Relaxed structures from a DFT study of these cases:
- the Σ5 (310)[001] symmetric tilt grain boundary in bcc Mo; pulled along its normal at 0 K with the lateral lattice held, 26-site bicrystal 3.2 Å across at its narrowest with boundaries 13 Å apart
- a perfect crystal of bcc Mo; pulled normal to (310) at 0 K with the lateral lattice held and no shear, in its smallest cell

They can include metastable forms, forms that only their symmetry keeps from distorting, and reference structures, such as a clean host or a free molecule. Many lattices were held, and may come from another functional. Learned potentials proposed many of the starting structures, and made any amorphous part.

A periodic cell (1 Mo atom), relaxed in r2SCAN with the lattice held, which leaves a tensile stress of 41.9 GPa along z:
1
Lattice="1.5776 -1.9955 -1.2073 1.5776 1.9955 1.2073 -1.5776 -0.9978 2.4146" pbc="T T T"
Mo 0 0 0

A periodic cell (1 Mo atom), relaxed in r2SCAN with the lattice held, which leaves a tensile stress of 42.3 GPa along z:
1
Lattice="1.5776 -1.9955 -1.2372 1.5776 1.9955 1.2372 -1.5776 -0.9978 2.4744" pbc="T T T"
Mo 0 0 0

A periodic cell (1 Mo atom), relaxed in r2SCAN with the lattice held, which leaves a tensile stress of 42.4 GPa along z:
1
Lattice="1.5776 -1.9955 -1.2971 1.5776 1.9955 1.2971 -1.5776 -0.9978 2.5942" pbc="T T T"
Mo 0 0 0

A periodic cell (1 Mo atom), relaxed in r2SCAN with the lattice held, which leaves a tensile stress of 42.1 GPa along z:
1
Lattice="1.5776 -1.9955 -1.327 1.5776 1.9955 1.327 -1.5776 -0.9978 2.654" pbc="T T T"
Mo 0 0 0

A periodic cell (1 Mo atom), relaxed in r2SCAN with the lattice held, which leaves a tensile stress of 41.7 GPa along z:
1
Lattice="1.5776 -1.9955 -1.357 1.5776 1.9955 1.357 -1.5776 -0.9978 2.7139" pbc="T T T"
Mo 0 0 0

A periodic cell (1 Mo atom), relaxed in r2SCAN with the lattice held, which leaves a tensile stress of 42.5 GPa along z:
1
Lattice="1.5776 -1.9955 -1.2746 1.5776 1.9955 1.2746 -1.5776 -0.9978 2.5493" pbc="T T T"
Mo 0 0 0

A periodic cell (1 Mo atom), relaxed in PBEsol with the lattice held, which leaves a tensile stress of 0.0 GPa along z:
1
Lattice="1.5659 -1.9808 -0.9904 1.5659 1.9808 0.9904 -1.5659 -0.9904 1.9808" pbc="T T T"
Mo 0 0 0

A periodic cell (1 Mo atom), relaxed in PBEsol with the lattice held, which leaves a tensile stress of 12.9 GPa along z:
1
Lattice="1.5659 -1.9808 -1.0201 1.5659 1.9808 1.0201 -1.5659 -0.9904 2.0402" pbc="T T T"
Mo 0 0 0

A periodic cell (1 Mo atom), relaxed in PBEsol with the lattice held, which leaves a tensile stress of 23.1 GPa along z:
1
Lattice="1.5659 -1.9808 -1.0498 1.5659 1.9808 1.0498 -1.5659 -0.9904 2.0996" pbc="T T T"
Mo 0 0 0

A periodic cell (1 Mo atom), relaxed in PBEsol with the lattice held, which leaves a tensile stress of 30.9 GPa along z:
1
Lattice="1.5659 -1.9808 -1.0795 1.5659 1.9808 1.0795 -1.5659 -0.9904 2.159" pbc="T T T"
Mo 0 0 0

A periodic cell (1 Mo atom), relaxed in PBEsol with the lattice held, which leaves a tensile stress of 36.5 GPa along z:
1
Lattice="1.5659 -1.9808 -1.1092 1.5659 1.9808 1.1092 -1.5659 -0.9904 2.2185" pbc="T T T"
Mo 0 0 0

A periodic cell (1 Mo atom), relaxed in PBEsol with the lattice held, which leaves a tensile stress of 39.8 GPa along z:
1
Lattice="1.5659 -1.9808 -1.1389 1.5659 1.9808 1.1389 -1.5659 -0.9904 2.2779" pbc="T T T"
Mo 0 0 0

A periodic cell (1 Mo atom), relaxed in PBEsol with the lattice held, which leaves a tensile stress of 41.1 GPa along z:
1
Lattice="1.5659 -1.9808 -1.1687 1.5659 1.9808 1.1687 -1.5659 -0.9904 2.3373" pbc="T T T"
Mo 0 0 0

A periodic cell (1 Mo atom), relaxed in PBEsol with the lattice held, which leaves a tensile stress of 41.9 GPa along z:
1
Lattice="1.5659 -1.9808 -1.1984 1.5659 1.9808 1.1984 -1.5659 -0.9904 2.3967" pbc="T T T"
Mo 0 0 0

A periodic cell (1 Mo atom), relaxed in PBEsol with the lattice held, which leaves a tensile stress of 42.5 GPa along z:
1
Lattice="1.5659 -1.9808 -1.2281 1.5659 1.9808 1.2281 -1.5659 -0.9904 2.4562" pbc="T T T"
Mo 0 0 0

A periodic cell (1 Mo atom), relaxed in PBEsol with the lattice held, which leaves a tensile stress of 42.7 GPa along z:
1
Lattice="1.5659 -1.9808 -1.2578 1.5659 1.9808 1.2578 -1.5659 -0.9904 2.5156" pbc="T T T"
Mo 0 0 0

A periodic cell (1 Mo atom), relaxed in PBEsol with the lattice held, which leaves a tensile stress of 42.7 GPa along z:
1
Lattice="1.5659 -1.9808 -1.3172 1.5659 1.9808 1.3172 -1.5659 -0.9904 2.6344" pbc="T T T"
Mo 0 0 0

A periodic cell (1 Mo atom), relaxed in PBEsol with the lattice held, which leaves a tensile stress of 42.6 GPa along z:
1
Lattice="1.5659 -1.9808 -1.3469 1.5659 1.9808 1.3469 -1.5659 -0.9904 2.6938" pbc="T T T"
Mo 0 0 0

A periodic cell (1 Mo atom), relaxed in PBEsol with the lattice held, which leaves a tensile stress of 42.5 GPa along z:
1
Lattice="1.5659 -1.9808 -1.3766 1.5659 1.9808 1.3766 -1.5659 -0.9904 2.7533" pbc="T T T"
Mo 0 0 0

A periodic cell (1 Mo atom), relaxed in PBEsol with the lattice held, which leaves a tensile stress of 42.7 GPa along z:
1
Lattice="1.5659 -1.9808 -1.2949 1.5659 1.9808 1.2949 -1.5659 -0.9904 2.5899" pbc="T T T"
Mo 0 0 0

A periodic cell (1 Mo atom), relaxed in RPBE with the lattice held, which leaves a tensile stress of 0.1 GPa along z:
1
Lattice="1.5886 -2.0095 -1.0047 1.5886 2.0095 1.0047 -1.5886 -1.0047 2.0095" pbc="T T T"
Mo 0 0 0

A periodic cell (1 Mo atom), relaxed in RPBE with the lattice held, which leaves a tensile stress of 11.5 GPa along z:
1
Lattice="1.5886 -2.0095 -1.0349 1.5886 2.0095 1.0349 -1.5886 -1.0047 2.0697" pbc="T T T"
Mo 0 0 0

A periodic cell (1 Mo atom), relaxed in RPBE with the lattice held, which leaves a tensile stress of 20.6 GPa along z:
1
Lattice="1.5886 -2.0095 -1.065 1.5886 2.0095 1.065 -1.5886 -1.0047 2.13" pbc="T T T"
Mo 0 0 0

A periodic cell (1 Mo atom), relaxed in RPBE with the lattice held, which leaves a tensile stress of 27.6 GPa along z:
1
Lattice="1.5886 -2.0095 -1.0952 1.5886 2.0095 1.0952 -1.5886 -1.0047 2.1903" pbc="T T T"
Mo 0 0 0

A periodic cell (1 Mo atom), relaxed in RPBE with the lattice held, which leaves a tensile stress of 32.6 GPa along z:
1
Lattice="1.5886 -2.0095 -1.1253 1.5886 2.0095 1.1253 -1.5886 -1.0047 2.2506" pbc="T T T"
Mo 0 0 0

A periodic cell (1 Mo atom), relaxed in RPBE with the lattice held, which leaves a tensile stress of 35.5 GPa along z:
1
Lattice="1.5886 -2.0095 -1.1554 1.5886 2.0095 1.1554 -1.5886 -1.0047 2.3109" pbc="T T T"
Mo 0 0 0

A periodic cell (1 Mo atom), relaxed in RPBE with the lattice held, which leaves a tensile stress of 36.5 GPa along z:
1
Lattice="1.5886 -2.0095 -1.1856 1.5886 2.0095 1.1856 -1.5886 -1.0047 2.3712" pbc="T T T"
Mo 0 0 0
